Sr2SnIrO6 (C2/m)

Sr2SnIrO6 was built from Sr2HfIrO6 (C2/m; itself a constructed crystal) by replacing Hf by Sn.

How was it computed?
The geometry is from r2SCAN (our DFT code, 500 eV cutoff) under symmetry constraints. Single-point runs followed with PBEsol+SOC (VASP). Values from PBEsol (our DFT code) follow a separate relaxation.

Computing times, on virtual CPUs of a shared AMD EPYC server
Method | k-points | One run
r2SCAN (our DFT code) | 7×7×7 | 2.9 min on 1 CPU
PBEsol (our DFT code) | 7×7×7 | 1.8 min on 1 CPU
PBEsol+SOC (VASP) | 7×7×7 | not given
r2SCAN+D3(BJ) (our DFT code) | 7×7×7 | 75 s on 1 CPU
HSE06 (our DFT code) | 7×7×7 | 70 s on 12 CPUs
One run is the wall time to compute the 10-atom cell from scratch, at fixed geometry with those k-points, plus any analysis of its bands, orbitals and charges, which differs between methods.

r2SCAN tends to overstate a metal's moments. r2SCAN often misses the gap of magnetic compounds like this one. Bulk Sr2SnIrO6 was computed with parallel spins. At its relaxed geometry under PBEsol, the lower of two antiparallel starts ends within 15 meV per magnetic atom, so the true order is left open. That test may not hold for r2SCAN, which finds much larger moments.

Where are the atoms?
The crystal is monoclinic (C2/m). Its primitive cell in extended XYZ format, in Å:
10
Lattice="4.8998 -2.8025 0.0062 4.8998 2.8025 0.0062 -3.3011 0 4.6656" pbc="T T T"
O 1.872 0 0.811
O 4.627 0 3.867
O 4.337 -1.388 1.397
O 2.161 1.388 3.281
O 2.161 -1.388 3.281
O 4.337 1.388 1.397
Sr -0.015 0 3.467
Sr 6.514 0 1.211
Sn 0 0 0
Ir 3.249 0 2.339

What is known of its stability?
At 0 K, PBEsol finds no imaginary vibration at the zone centre, though the machine-learned potential MACE-MPA-0 finds it unstable, with imaginary vibration in a supercell of 80 atoms (down to 71i cm⁻¹).

What does the calculation predict?
Property | r2SCAN | PBEsol | PBEsol+SOC
Formation energy (eV/atom) | −2.103 | −1.959 | n/a
Spin moment per atom (μB) | 0.10 | 0.08 | 0.02
Volume per atom (Å³) | 12.82 | 12.71 | n/a
Bulk modulus (GPa) | 172 | 165 | n/a

It has no band gap in r2SCAN, and the states at the Fermi level are mainly Ir d and O p.